Relaxed structures: P63mc CdS(10-10) on Immm CsO(013)

3 cells of CdS(10-10) on 2 of CsO(013), with [1-210] along [100]; the film is strained by +3.2% and +1.4% in the plane and −2.5% along its normal. The learned potential PET-MAD placed the film on the substrate, for up to three pairs of terminations. DFT then relaxed up to 6 Å on each side of the interface, with the rest of the substrate held and the rest of the film rigid, and the same atoms of each slab alone.

The interface (36 Cd, 32 Cs, 32 O and 36 S atoms), relaxed in r2SCAN+rVV10:
136
Lattice="4.2807 0 0 0 20.562 0 0 0 53.76" pbc="T T F"
Cs 4.233 7.293 6.685
Cs 2.093 17.574 6.685
O 2.097 5.916 8.016
O 4.237 16.197 8.016
O 2.099 7.325 8.562
O 4.239 17.606 8.562
Cs 2.122 2.928 8.744
Cs 4.263 13.209 8.744
Cs 4.246 6.006 10.034
Cs 2.106 16.288 10.034
O 4.263 1.727 10.312
O 2.123 12.008 10.312
O 4.265 3.157 10.764
O 2.125 13.438 10.764
Cs 2.135 9.099 11.027
Cs 4.275 19.38 11.027
Cs 2.13 1.789 12.263
Cs 4.27 12.07 12.263
O 0 7.72 12.573
O 2.14 18.001 12.573
O 0 9.123 13.121
O 2.14 19.404 13.121
Cs 0 4.765 13.436
Cs 2.14 15.046 13.436
Cs 2.14 7.744 14.582
Cs 0 18.025 14.582
O 2.14 3.385 14.896
O 0 13.666 14.896
O 2.14 4.788 15.445
O 0 15.069 15.445
Cs 2.14 0.43 15.76
Cs 0 10.711 15.76
Cs 0 3.409 16.906
Cs 2.14 13.69 16.906
O 2.14 9.331 17.22
O 0 19.612 17.22
O 0 0.453 17.769
O 2.14 10.734 17.769
Cs 2.14 6.375 18.083
Cs 0 16.656 18.083
Cs 0 9.355 19.229
Cs 2.14 19.636 19.229
O 0 4.996 19.544
O 2.14 15.277 19.544
O 0.007 6.385 20.061
O 2.144 16.665 20.055
Cs 0.038 2.05 20.498
Cs 2.185 12.337 20.458
Cs 2.166 5.051 21.719
Cs 0.019 15.296 21.702
O 2.185 0.689 22.024
O 0.054 11.041 22.019
O 2.183 2.11 22.421
O 0.051 12.471 22.364
Cs 0.108 8.253 22.559
Cs 2.205 18.413 22.593
O 2.251 6.95 23.929
O 0.066 17.067 23.977
Cs 0.051 0.815 24.086
Cs 2.206 11.273 24.1
O 2.252 8.307 24.495
O 0.068 18.423 24.543
Cs 0.114 6.873 25.838
Cs 2.207 17.024 25.924
S 2.265 12.719 28.211
S 2.265 19.62 28.281
S 2.262 5.816 28.469
Cd 2.263 1.36 29.049
Cd 2.263 8.184 29.082
Cd 2.267 14.978 29.127
Cd 0.125 12.03 29.41
S 0.122 2.556 29.53
S 0.123 9.424 29.468
S 0.126 16.278 29.474
Cd 0.125 18.898 29.457
Cd 0.122 5.126 29.631
S 0.126 12.917 31.85
S 0.126 19.762 31.885
Cd 0.124 1.753 32.007
S 0.126 6.112 31.969
Cd 0.124 8.677 31.963
Cd 0.124 15.487 31.975
S 2.264 2.678 33.005
Cd 2.266 5.258 33.038
S 2.264 9.532 33.005
Cd 2.266 12.111 33.038
S 2.264 16.386 33.005
Cd 2.266 18.965 33.038
Cd 2.265 1.831 35.402
S 2.267 6.107 35.437
Cd 2.265 8.685 35.402
S 2.267 12.961 35.437
Cd 2.265 15.539 35.402
S 2.267 19.815 35.437
S 0.124 2.678 36.509
Cd 0.126 5.258 36.542
S 0.124 9.532 36.509
Cd 0.126 12.111 36.542
S 0.124 16.386 36.509
Cd 0.126 18.965 36.542
Cd 0.124 1.831 38.906
S 0.127 6.107 38.94
Cd 0.124 8.685 38.906
S 0.127 12.961 38.94
Cd 0.124 15.539 38.906
S 0.127 19.815 38.94
S 2.264 2.678 40.012
Cd 2.266 5.258 40.045
S 2.264 9.532 40.012
Cd 2.266 12.111 40.045
S 2.264 16.386 40.012
Cd 2.266 18.965 40.045
Cd 2.265 1.831 42.409
S 2.267 6.107 42.444
Cd 2.265 8.685 42.409
S 2.267 12.961 42.444
Cd 2.265 15.539 42.409
S 2.267 19.815 42.444
S 0.125 2.651 43.521
Cd 0.127 5.21 43.478
S 0.125 9.505 43.521
Cd 0.127 12.064 43.478
S 0.125 16.359 43.521
Cd 0.127 18.918 43.478
S 0.128 6.037 45.916
S 0.128 12.891 45.916
S 0.128 19.745 45.916
Cd 0.129 1.804 45.979
Cd 0.129 8.658 45.979
Cd 0.129 15.512 45.979
Cd 2.268 4.819 46.443
Cd 2.268 11.673 46.443
Cd 2.268 18.527 46.443
S 2.269 2.494 47.106
S 2.269 9.348 47.106
S 2.269 16.202 47.106

The strained slab of P63mc CdS(10-10) alone (36 Cd and 36 S atoms), relaxed in r2SCAN+rVV10:
72
Lattice="4.2807 0 0 0 20.562 0 0 0 32" pbc="T T F"
S 2.265 5.953 6.617
S 2.265 12.804 6.617
S 2.267 19.659 6.617
Cd 2.269 1.423 7.282
Cd 2.268 8.278 7.282
Cd 2.268 15.13 7.284
Cd 0.125 5.255 7.741
Cd 0.125 12.108 7.742
Cd 0.126 18.963 7.743
S 0.128 2.635 7.811
S 0.126 9.489 7.811
S 0.127 16.343 7.811
Cd 0.125 1.8 10.244
S 0.127 6.095 10.206
Cd 0.125 8.652 10.244
S 0.127 12.95 10.207
Cd 0.125 15.508 10.244
S 0.127 19.803 10.207
S 2.265 2.696 11.282
Cd 2.267 5.276 11.315
S 2.265 9.55 11.282
Cd 2.267 12.13 11.315
S 2.265 16.404 11.282
Cd 2.267 18.984 11.315
Cd 2.265 1.849 13.679
S 2.268 6.125 13.714
Cd 2.265 8.703 13.679
S 2.268 12.979 13.714
Cd 2.265 15.557 13.679
S 2.268 19.833 13.714
S 0.125 2.696 14.786
Cd 0.126 5.276 14.819
S 0.125 9.55 14.786
Cd 0.126 12.13 14.819
S 0.125 16.404 14.786
Cd 0.126 18.984 14.819
Cd 0.125 1.849 17.183
S 0.127 6.125 17.217
Cd 0.125 8.703 17.183
S 0.127 12.979 17.217
Cd 0.125 15.557 17.183
S 0.127 19.833 17.217
S 2.265 2.696 18.289
Cd 2.267 5.276 18.322
S 2.265 9.55 18.289
Cd 2.267 12.13 18.322
S 2.265 16.404 18.289
Cd 2.267 18.984 18.322
Cd 2.265 1.849 20.686
S 2.268 6.125 20.721
Cd 2.265 8.703 20.686
S 2.268 12.979 20.721
Cd 2.265 15.557 20.686
S 2.268 19.833 20.721
S 0.125 2.669 21.798
Cd 0.128 5.228 21.756
S 0.125 9.523 21.798
Cd 0.128 12.082 21.756
S 0.125 16.377 21.798
Cd 0.128 18.936 21.756
S 0.128 6.056 24.193
S 0.128 12.91 24.193
S 0.128 19.764 24.193
Cd 0.129 1.823 24.256
Cd 0.129 8.677 24.256
Cd 0.129 15.53 24.256
Cd 2.268 4.837 24.72
Cd 2.268 11.691 24.72
Cd 2.268 18.545 24.72
S 2.269 2.512 25.384
S 2.269 9.366 25.384
S 2.269 16.22 25.384
